Relaxed structures: amorphous Sc0.5Sn0.5O1.07N0.46 on 4H-SiC

The learned potential PET-MAD made the insulator by melting and quenching. DFT then relaxed each cell, the stacks only partly.

A periodic stack with two interfaces, and hydrogen caps where the channel is cut (C120H24N23O51Sc21Si120Sn21), relaxed in r2SCAN:
380
Lattice="9.2284 5.328 0 -9.2284 5.328 0 0 0 46.2615" pbc="T T T"
Si 1.539 2.607 0.025
Si -4.592 2.68 0.035
Si -6.126 5.32 0.003
Si 3.034 5.332 0.014
Si 6.116 5.379 0.038
C -0.012 7.125 0.541
C -0.018 1.769 0.602
C -7.694 4.445 0.588
C 1.507 4.415 0.612
C -4.597 4.463 0.633
C -1.561 4.466 0.629
C 4.589 4.469 0.639
C 7.68 4.477 0.598
C -6.135 7.101 0.621
C 3.074 7.102 0.636
C -3.09 7.16 0.622
C -3.064 1.797 0.663
Si -3.072 1.782 2.523
Si -0.006 1.774 2.497
Si -7.693 4.442 2.486
Si -4.609 4.449 2.508
Si -1.545 4.447 2.503
Si 1.53 4.435 2.506
Si 4.61 4.447 2.515
Si 7.693 4.45 2.495
Si -6.146 7.104 2.51
Si -3.079 7.116 2.499
Si -0.003 7.111 2.47
Si 3.075 7.105 2.506
C -1.538 0.888 3.142
C 1.538 0.888 3.142
C -6.152 3.552 3.142
C -3.076 3.552 3.142
C 0 3.552 3.142
C 3.076 3.552 3.142
C 6.152 3.552 3.142
C -4.614 6.216 3.142
C -1.538 6.216 3.142
C 1.538 6.216 3.142
C 4.614 6.216 3.142
C 0 8.88 3.142
Si -1.538 0.888 5.036
Si 1.538 0.888 5.036
Si -6.152 3.552 5.036
Si -3.076 3.552 5.036
Si 0 3.552 5.036
Si 3.076 3.552 5.036
Si 6.152 3.552 5.036
Si -4.614 6.216 5.036
Si -1.538 6.216 5.036
Si 1.538 6.216 5.036
Si 4.614 6.216 5.036
Si 0 8.88 5.036
C -3.076 1.776 5.666
C 0 1.776 5.666
C 3.076 1.776 5.666
C -7.69 4.44 5.666
C -4.614 4.44 5.666
C -1.538 4.44 5.666
C 1.538 4.44 5.666
C 4.614 4.44 5.666
C 7.69 4.44 5.666
C -3.076 7.104 5.666
C 0 7.104 5.666
C 3.076 7.104 5.666
Si -3.076 1.776 7.554
Si 0 1.776 7.554
Si 3.076 1.776 7.554
Si -7.69 4.44 7.554
Si -4.614 4.44 7.554
Si -1.538 4.44 7.554
Si 1.538 4.44 7.554
Si 4.614 4.44 7.554
Si 7.69 4.44 7.554
Si -3.076 7.104 7.554
Si 0 7.104 7.554
Si 3.076 7.104 7.554
C 0 0 8.178
C -4.614 2.664 8.178
C -1.538 2.664 8.178
C 1.538 2.664 8.178
C 4.614 2.664 8.178
C -6.152 5.328 8.178
C -3.076 5.328 8.178
C 0 5.328 8.178
C 3.076 5.328 8.178
C 6.152 5.328 8.178
C -1.538 7.992 8.178
C 1.538 7.992 8.178
Si 0 0 10.071
Si -4.614 2.664 10.071
Si -1.538 2.664 10.071
Si 1.538 2.664 10.071
Si 4.614 2.664 10.071
Si -6.152 5.328 10.071
Si -3.076 5.328 10.071
Si 0 5.328 10.071
Si 3.076 5.328 10.071
Si 6.152 5.328 10.071
Si -1.538 7.992 10.071
Si 1.538 7.992 10.071
C -3.076 1.776 10.702
C 0 1.776 10.702
C 3.076 1.776 10.702
C -7.69 4.44 10.702
C -4.614 4.44 10.702
C -1.538 4.44 10.702
C 1.538 4.44 10.702
C 4.614 4.44 10.702
C 7.69 4.44 10.702
C -3.076 7.104 10.702
C 0 7.104 10.702
C 3.076 7.104 10.702
H -3.076 1.776 11.772
H 0 1.776 11.772
H 3.076 1.776 11.772
H -7.69 4.44 11.772
H -4.614 4.44 11.772
H -1.538 4.44 11.772
H 1.538 4.44 11.772
H 4.614 4.44 11.772
H 7.69 4.44 11.772
H -3.076 7.104 11.772
H 0 7.104 11.772
H 3.076 7.104 11.772
H -3.076 1.776 15.632
H 0 1.776 15.632
H 3.076 1.776 15.632
H -7.69 4.44 15.632
H -4.614 4.44 15.632
H -1.538 4.44 15.632
H 1.538 4.44 15.632
H 4.614 4.44 15.632
H 7.69 4.44 15.632
H -3.076 7.104 15.632
H 0 7.104 15.632
H 3.076 7.104 15.632
C -3.076 1.776 16.702
C 0 1.776 16.702
C 3.076 1.776 16.702
C -7.69 4.44 16.702
C -4.614 4.44 16.702
C -1.538 4.44 16.702
C 1.538 4.44 16.702
C 4.614 4.44 16.702
C 7.69 4.44 16.702
C -3.076 7.104 16.702
C 0 7.104 16.702
C 3.076 7.104 16.702
Si 0 0 17.333
Si -4.614 2.664 17.333
Si -1.538 2.664 17.333
Si 1.538 2.664 17.333
Si 4.614 2.664 17.333
Si -6.152 5.328 17.333
Si -3.076 5.328 17.333
Si 0 5.328 17.333
Si 3.076 5.328 17.333
Si 6.152 5.328 17.333
Si -1.538 7.992 17.333
Si 1.538 7.992 17.333
C 0 0 19.227
C -4.614 2.664 19.227
C -1.538 2.664 19.227
C 1.538 2.664 19.227
C 4.614 2.664 19.227
C -6.152 5.328 19.227
C -3.076 5.328 19.227
C 0 5.328 19.227
C 3.076 5.328 19.227
C 6.152 5.328 19.227
C -1.538 7.992 19.227
C 1.538 7.992 19.227
Si -3.076 1.776 19.85
Si 0 1.776 19.85
Si 3.076 1.776 19.85
Si -7.69 4.44 19.85
Si -4.614 4.44 19.85
Si -1.538 4.44 19.85
Si 1.538 4.44 19.85
Si 4.614 4.44 19.85
Si 7.69 4.44 19.85
Si -3.076 7.104 19.85
Si 0 7.104 19.85
Si 3.076 7.104 19.85
C -3.076 1.776 21.738
C 0 1.776 21.738
C 3.076 1.776 21.738
C -7.69 4.44 21.738
C -4.614 4.44 21.738
C -1.538 4.44 21.738
C 1.538 4.44 21.738
C 4.614 4.44 21.738
C 7.69 4.44 21.738
C -3.076 7.104 21.738
C 0 7.104 21.738
C 3.076 7.104 21.738
Si -1.538 0.888 22.369
Si 1.538 0.888 22.369
Si -6.152 3.552 22.369
Si -3.076 3.552 22.369
Si 0 3.552 22.369
Si 3.076 3.552 22.369
Si 6.152 3.552 22.369
Si -4.614 6.216 22.369
Si -1.538 6.216 22.369
Si 1.538 6.216 22.369
Si 4.614 6.216 22.369
Si 0 8.88 22.369
C -1.538 0.888 24.262
C 1.538 0.888 24.262
C -6.152 3.552 24.262
C -3.076 3.552 24.262
C 0 3.552 24.262
C 3.076 3.552 24.262
C 6.152 3.552 24.262
C -4.614 6.216 24.262
C -1.538 6.216 24.262
C 1.538 6.216 24.262
C 4.614 6.216 24.262
C 0 8.88 24.262
Si 0.002 1.782 24.908
Si -7.688 4.439 24.897
Si -4.61 4.434 24.901
Si -1.535 4.439 24.908
Si 1.538 4.437 24.898
Si 4.613 4.44 24.901
Si 7.689 4.441 24.887
Si -6.149 7.104 24.901
Si -3.078 7.098 24.904
Si 0.003 7.1 24.9
Si 3.078 7.101 24.911
Si 6.152 7.101 24.905
C 0.011 1.773 26.803
C -4.602 4.408 26.784
C -1.534 4.415 26.796
C 1.538 4.404 26.772
C 4.622 4.419 26.796
C -6.141 7.082 26.798
C -3.072 7.069 26.792
C 0.013 7.075 26.779
C 3.081 7.079 26.795
C 6.16 7.077 26.796
C -1.535 9.755 26.753
C 1.55 9.76 26.781
Si -1.534 2.64 27.439
Si 1.559 2.653 27.448
Si -6.123 5.305 27.381
Si 6.166 5.305 27.4
Si -4.609 7.976 27.448
Si -1.523 7.982 27.403
Si 1.541 7.987 27.435
Si -0.003 10.651 27.406
Si -3.069 5.29 27.456
Si 0.018 5.301 27.457
Si 3.052 5.306 27.46
Si 4.622 7.964 27.482
O -0.007 0.01 29.016
O -1.605 2.602 29.078
O 1.703 2.68 29.092
O -3.093 5.12 29.086
O 6.2 5.244 29.076
O -6.067 5.297 29.06
N -1.484 7.967 29.084
N 0.014 5.237 29.165
N 2.959 5.263 29.16
N 4.657 7.919 29.186
N -4.587 7.972 29.168
N 1.535 8.021 29.155
Sn -2.965 8.745 30.109
Sn 1.379 9.823 30.183
Sc -1.51 4.299 30.297
Sn 3.126 6.998 30.26
Sc -0.131 7.071 30.286
Sc -4.569 4.359 30.421
Sn 1.53 4.383 30.43
Sc 6.286 6.892 30.365
Sn -5.951 7.138 30.419
N -7.441 6.123 31.278
O -3.076 3.443 31.397
O 2.96 8.787 31.406
O 3.079 3.491 31.547
O -1.459 6.01 31.468
O -4.452 6.153 31.51
O 4.672 6.234 31.484
O 0.097 8.873 31.502
N 1.548 6.215 31.638
N 0.033 3.589 31.727
O -1.736 1.063 31.93
Sn 0.196 1.601 32.165
N -2.947 8.749 32.203
Sc 4.457 4.574 32.534
Sc -2.886 6.453 32.709
Sc 1.517 7.906 32.778
Sc -0.114 5.235 33.197
Sn -1.17 9.369 33.227
Sc -2.909 2.925 33.425
N -8.894 5.447 33.648
O -0.432 7.459 33.61
N -2.055 4.804 33.878
N 4.359 4.972 34.493
O -4.386 3.66 34.559
O 1.105 4.533 34.638
O 2.302 7.512 34.596
O -2.231 1.738 34.96
Sn 2.641 5.671 35.34
N -1.583 9.671 35.447
Sn 0.103 0.703 35.573
Sc -6.133 3.746 35.644
Sn -2.935 4.735 35.764
Sn 5.876 5.578 35.763
O -7.049 5.488 36.079
N -3.593 6.628 36.143
Sn -2.239 8.02 36.657
Sn 0.805 3.379 36.898
O -1.323 4.203 36.957
N 4.415 6.312 37.041
O 2.876 2.757 37.095
O -4.581 4.252 37.077
N 1.777 5.236 37.207
Sc -5.567 6.239 37.338
O 5.723 4.033 37.404
O 2.31 8.363 37.378
Sn 3.761 4.459 37.883
O -0.879 7.551 38.036
Sc 1.094 6.997 38.206
Sc 4.095 7.971 38.235
O 0.342 3.017 38.936
Sc -1.213 4.397 38.942
N -5.886 5.923 39.5
O -2.493 5.944 39.583
O 2.626 7.186 39.556
N 3.576 4.125 39.832
O 0.325 5.732 39.838
O -2.158 2.96 39.943
O -4.814 3.49 40.101
Sn -1.025 7.152 40.343
O 0.335 8.597 40.3
Sc 2.28 9.287 40.261
Sn 3.168 2.312 40.665
Sc -4.04 5.297 40.686
Sc 2.568 5.615 40.785
Sc -0.377 2.304 40.885
Sn -3.501 2.152 41.334
N -1.765 1.115 41.85
O 1.467 1.703 41.784
O -4.638 6.854 41.931
O -1.735 6.547 42.135
N 4.009 6.615 42.115
O -0.287 3.86 42.234
O -3.4 3.965 42.248
O 2.766 4.095 42.236
O -6.832 4.385 42.183
O 6.116 3.874 42.487
Sc 4.38 4.843 43.285
Sn -1.804 4.403 43.444
Sn 7.517 5.082 43.352
Sn -7.547 5.862 43.422
Sn -3.169 7.343 43.388
Sc 3.304 8.284 43.427
Sc 1.313 4.059 43.555
N 0.004 10.617 44.417
N -2.976 5.621 44.525
O 1.598 2.413 44.621
O -1.564 2.765 44.613
O 4.602 2.857 44.595
O -6.083 5.247 44.613
O -0.042 5.176 44.594
O 2.905 5.192 44.643
O 1.746 7.959 44.568
O -1.7 8.27 44.568
O -4.528 2.689 44.701
O 6 5.446 44.653
Si -1.557 2.7 46.235
Si 4.603 2.717 46.238
Si -0.032 5.332 46.236
Si 9.221 5.329 46.179
Si -3.075 5.408 46.217
Si 1.566 7.993 46.175
Si -1.565 8.052 46.191

A periodic stack with two interfaces, and hydrogen caps where the channel is cut (C120H24N23O51Sc21Si120Sn21), relaxed in r2SCAN:
380
Lattice="9.2284 5.328 0 -9.2284 5.328 0 0 0 46.715" pbc="T T T"
Si -1.514 2.69 0.027
Si -6.154 5.276 0.039
Si -1.564 7.986 0.011
Si 1.512 7.995 0.04
Si 6.162 5.327 0.367
C 1.534 4.413 0.54
C 0.01 1.77 0.623
C -4.605 4.418 0.63
C 4.605 4.415 0.564
C -1.54 4.466 0.635
C -6.165 7.081 0.592
C -3.08 7.092 0.631
C -0.024 7.117 0.637
C 3.065 7.076 0.585
C 6.138 7.11 0.647
C -1.529 9.763 0.633
C 1.519 9.767 0.644
Si 0.014 1.78 2.496
Si -7.693 4.444 2.514
Si -4.612 4.433 2.507
Si 1.533 4.434 2.46
Si 4.606 4.433 2.533
Si -1.533 4.451 2.499
Si -6.159 7.097 2.492
Si -3.075 7.091 2.51
Si -0.008 7.1 2.51
Si 3.071 7.098 2.488
Si -3.08 1.784 2.554
Si -1.526 9.765 2.551
C -1.538 0.888 3.142
C 1.538 0.888 3.142
C -6.152 3.552 3.142
C -3.076 3.552 3.142
C 0 3.552 3.142
C 3.076 3.552 3.142
C 6.152 3.552 3.142
C -4.614 6.216 3.142
C -1.538 6.216 3.142
C 1.538 6.216 3.142
C 4.614 6.216 3.142
C 0 8.88 3.142
Si -1.538 0.888 5.036
Si 1.538 0.888 5.036
Si -6.152 3.552 5.036
Si -3.076 3.552 5.036
Si 0 3.552 5.036
Si 3.076 3.552 5.036
Si 6.152 3.552 5.036
Si -4.614 6.216 5.036
Si -1.538 6.216 5.036
Si 1.538 6.216 5.036
Si 4.614 6.216 5.036
Si 0 8.88 5.036
C -3.076 1.776 5.666
C 0 1.776 5.666
C 3.076 1.776 5.666
C -7.69 4.44 5.666
C -4.614 4.44 5.666
C -1.538 4.44 5.666
C 1.538 4.44 5.666
C 4.614 4.44 5.666
C 7.69 4.44 5.666
C -3.076 7.104 5.666
C 0 7.104 5.666
C 3.076 7.104 5.666
Si -3.076 1.776 7.554
Si 0 1.776 7.554
Si 3.076 1.776 7.554
Si -7.69 4.44 7.554
Si -4.614 4.44 7.554
Si -1.538 4.44 7.554
Si 1.538 4.44 7.554
Si 4.614 4.44 7.554
Si 7.69 4.44 7.554
Si -3.076 7.104 7.554
Si 0 7.104 7.554
Si 3.076 7.104 7.554
C 0 0 8.178
C -4.614 2.664 8.178
C -1.538 2.664 8.178
C 1.538 2.664 8.178
C 4.614 2.664 8.178
C -6.152 5.328 8.178
C -3.076 5.328 8.178
C 0 5.328 8.178
C 3.076 5.328 8.178
C 6.152 5.328 8.178
C -1.538 7.992 8.178
C 1.538 7.992 8.178
Si 0 0 10.071
Si -4.614 2.664 10.071
Si -1.538 2.664 10.071
Si 1.538 2.664 10.071
Si 4.614 2.664 10.071
Si -6.152 5.328 10.071
Si -3.076 5.328 10.071
Si 0 5.328 10.071
Si 3.076 5.328 10.071
Si 6.152 5.328 10.071
Si -1.538 7.992 10.071
Si 1.538 7.992 10.071
C -3.076 1.776 10.702
C 0 1.776 10.702
C 3.076 1.776 10.702
C -7.69 4.44 10.702
C -4.614 4.44 10.702
C -1.538 4.44 10.702
C 1.538 4.44 10.702
C 4.614 4.44 10.702
C 7.69 4.44 10.702
C -3.076 7.104 10.702
C 0 7.104 10.702
C 3.076 7.104 10.702
H -3.076 1.776 11.772
H 0 1.776 11.772
H 3.076 1.776 11.772
H -7.69 4.44 11.772
H -4.614 4.44 11.772
H -1.538 4.44 11.772
H 1.538 4.44 11.772
H 4.614 4.44 11.772
H 7.69 4.44 11.772
H -3.076 7.104 11.772
H 0 7.104 11.772
H 3.076 7.104 11.772
H -3.076 1.776 15.632
H 0 1.776 15.632
H 3.076 1.776 15.632
H -7.69 4.44 15.632
H -4.614 4.44 15.632
H -1.538 4.44 15.632
H 1.538 4.44 15.632
H 4.614 4.44 15.632
H 7.69 4.44 15.632
H -3.076 7.104 15.632
H 0 7.104 15.632
H 3.076 7.104 15.632
C -3.076 1.776 16.702
C 0 1.776 16.702
C 3.076 1.776 16.702
C -7.69 4.44 16.702
C -4.614 4.44 16.702
C -1.538 4.44 16.702
C 1.538 4.44 16.702
C 4.614 4.44 16.702
C 7.69 4.44 16.702
C -3.076 7.104 16.702
C 0 7.104 16.702
C 3.076 7.104 16.702
Si 0 0 17.333
Si -4.614 2.664 17.333
Si -1.538 2.664 17.333
Si 1.538 2.664 17.333
Si 4.614 2.664 17.333
Si -6.152 5.328 17.333
Si -3.076 5.328 17.333
Si 0 5.328 17.333
Si 3.076 5.328 17.333
Si 6.152 5.328 17.333
Si -1.538 7.992 17.333
Si 1.538 7.992 17.333
C 0 0 19.227
C -4.614 2.664 19.227
C -1.538 2.664 19.227
C 1.538 2.664 19.227
C 4.614 2.664 19.227
C -6.152 5.328 19.227
C -3.076 5.328 19.227
C 0 5.328 19.227
C 3.076 5.328 19.227
C 6.152 5.328 19.227
C -1.538 7.992 19.227
C 1.538 7.992 19.227
Si -3.076 1.776 19.85
Si 0 1.776 19.85
Si 3.076 1.776 19.85
Si -7.69 4.44 19.85
Si -4.614 4.44 19.85
Si -1.538 4.44 19.85
Si 1.538 4.44 19.85
Si 4.614 4.44 19.85
Si 7.69 4.44 19.85
Si -3.076 7.104 19.85
Si 0 7.104 19.85
Si 3.076 7.104 19.85
C -3.076 1.776 21.738
C 0 1.776 21.738
C 3.076 1.776 21.738
C -7.69 4.44 21.738
C -4.614 4.44 21.738
C -1.538 4.44 21.738
C 1.538 4.44 21.738
C 4.614 4.44 21.738
C 7.69 4.44 21.738
C -3.076 7.104 21.738
C 0 7.104 21.738
C 3.076 7.104 21.738
Si -1.538 0.888 22.369
Si 1.538 0.888 22.369
Si -6.152 3.552 22.369
Si -3.076 3.552 22.369
Si 0 3.552 22.369
Si 3.076 3.552 22.369
Si 6.152 3.552 22.369
Si -4.614 6.216 22.369
Si -1.538 6.216 22.369
Si 1.538 6.216 22.369
Si 4.614 6.216 22.369
Si 0 8.88 22.369
C -1.538 0.888 24.262
C 1.538 0.888 24.262
C -6.152 3.552 24.262
C -3.076 3.552 24.262
C 0 3.552 24.262
C 3.076 3.552 24.262
C 6.152 3.552 24.262
C -4.614 6.216 24.262
C -1.538 6.216 24.262
C 1.538 6.216 24.262
C 4.614 6.216 24.262
C 0 8.88 24.262
Si -3.079 1.78 24.913
Si 0.001 1.778 24.903
Si -7.688 4.439 24.89
Si -4.619 4.432 24.894
Si -1.538 4.434 24.883
Si 1.539 4.438 24.903
Si 4.616 4.444 24.91
Si 7.688 4.449 24.878
Si -6.151 7.103 24.897
Si -3.075 7.104 24.877
Si 0.006 7.104 24.87
Si 3.082 7.102 24.908
C 0.014 7.116 26.74
C -3.075 1.791 26.795
C 0.016 1.782 26.808
C -7.686 4.439 26.797
C -4.63 4.431 26.781
C -1.54 4.437 26.756
C 1.538 4.44 26.804
C 4.625 4.447 26.824
C 7.691 4.465 26.762
C -6.143 7.103 26.791
C -3.062 7.109 26.767
C 3.086 7.1 26.808
Si -3.086 5.311 27.327
Si -1.518 8.017 27.308
Si 0.003 0.009 27.369
Si 1.552 2.669 27.442
Si -6.146 5.325 27.408
Si -0.018 5.337 27.373
Si 3.074 5.326 27.439
Si 6.167 5.359 27.441
Si -4.593 7.99 27.407
Si 1.551 7.981 27.383
Si -4.609 2.664 27.509
Si -1.528 2.674 27.455
O -3.115 5.298 28.967
O -0.066 5.457 28.993
O -1.464 8.061 28.96
O 1.65 2.651 29.092
O -6.191 5.339 29.09
O 3.055 5.362 29.097
O 6.208 5.425 29.092
O -4.564 7.913 29.05
O 1.535 8.001 29.063
O -0.033 10.602 29.057
N -4.649 2.686 29.233
N -1.484 2.729 29.154
Sc -1.922 6.408 30.128
Sn -6.061 7.139 30.068
Sn -0.009 8.821 30.173
Sn -1.296 1.104 30.335
Sn -3.024 3.643 30.313
Sc 1.387 5.753 30.326
Sc 4.672 6.078 30.324
Sc -6.081 3.635 30.553
O -0.048 7.018 31.123
O 7.85 4.545 31.316
O -4.555 4.577 31.425
O -1.627 4.763 31.375
O 2.949 6.948 31.358
N -2.964 1.874 31.461
O 1.339 9.543 31.462
N -2.809 7.171 31.801
O 1.682 4.582 32.044
N -6.089 7.135 32.036
O 4.65 4.922 32.08
N -0.159 1.559 32.299
Sc 6.212 3.717 32.669
Sc -1.213 6.276 32.75
Sn 1.491 2.662 32.897
Sc 3.066 5.747 32.889
Sc -4.329 6.164 32.898
Sc 0.02 10.067 32.953
Sn -1.975 2.022 33.205
O -0.854 8.209 33.739
O 7.123 5.427 33.983
O -2.41 5.632 34.173
O -3.784 8.076 34.207
O 0.363 3.748 34.385
O 1.272 9.777 34.441
N -4.964 4.739 34.495
O 2 6.397 34.605
O 1.971 1.84 34.738
Sc 0.711 7.999 35.117
N -2.188 2.568 35.158
Sn -3.237 4.375 35.507
Sn -6.537 5.369 35.547
Sc -2.372 7.572 35.456
Sn 0.87 5.153 35.698
O -0.513 6.522 35.868
Sn 6.586 5.893 35.986
Sc 0.381 2.285 36.071
O -1.674 9.452 36.465
O -3.415 6.28 36.6
O -7.997 5.969 36.823
N 4.82 5.805 36.935
O 1.016 8.544 37
N 1.024 3.902 37.235
O -5.761 4.465 37.348
O -1.104 1.403 37.483
O -2.82 3.899 37.694
Sc -0.103 10.071 37.686
Sc -4.172 5.362 38.111
Sc 2.345 8.528 38.478
Sn 5.114 5.284 38.845
Sn -1.836 2.685 38.912
Sn 1.462 4.499 39.12
O 1.703 6.532 39.335
O 0.931 9.693 39.419
O -0.481 4.001 39.8
N 3.392 4.242 39.771
N -4.567 6.203 39.87
N 6.171 6.787 39.921
N 6.193 4.008 40.118
O 3.411 8.554 40.227
Sn 4.636 2.752 40.584
Sn -4.849 4.762 41.28
Sn 2.257 6.949 41.263
Sn 0.997 9.99 41.44
Sn 6.823 5.535 41.498
Sc -1.083 4.935 41.763
N -0.472 0.56 41.882
O 1.272 5.341 42.038
N -3.063 4.323 42.099
N -6.475 5.202 42.441
N 1.131 8.202 42.376
O -4.794 7.475 42.475
O -1.593 6.818 42.61
O 3.723 7.119 42.566
O -0.297 3.512 42.829
O 5.788 4.427 43.042
O 6.474 6.846 43.099
Sc -3.1 7.777 43.618
Sc -0.453 1.593 43.801
Sc 2.796 8.788 43.844
Sn 1.306 4.385 43.924
Sn 4.732 6.029 43.901
Sc -6.08 6.777 43.923
Sc -0.107 7.32 43.899
Sn -2.942 3.55 43.983
N 1.545 2.497 44.794
N 3.129 5.173 44.85
N 4.599 7.954 44.93
O -3.132 5.354 45.035
N 0.066 5.565 44.953
N -1.529 2.709 45.097
O -6.146 5.154 45.114
O 9.152 5.37 45.052
O -4.6 7.774 45.069
O -1.624 8.072 45.085
O 1.464 8.081 45.122
Si 1.524 2.622 46.579
Si 3.053 5.304 46.579
Si -0.01 5.355 46.633
Si 0.002 0.018 46.658
Si -3.076 5.322 46.675
Si -4.611 7.923 46.696
Si 4.591 7.984 46.676
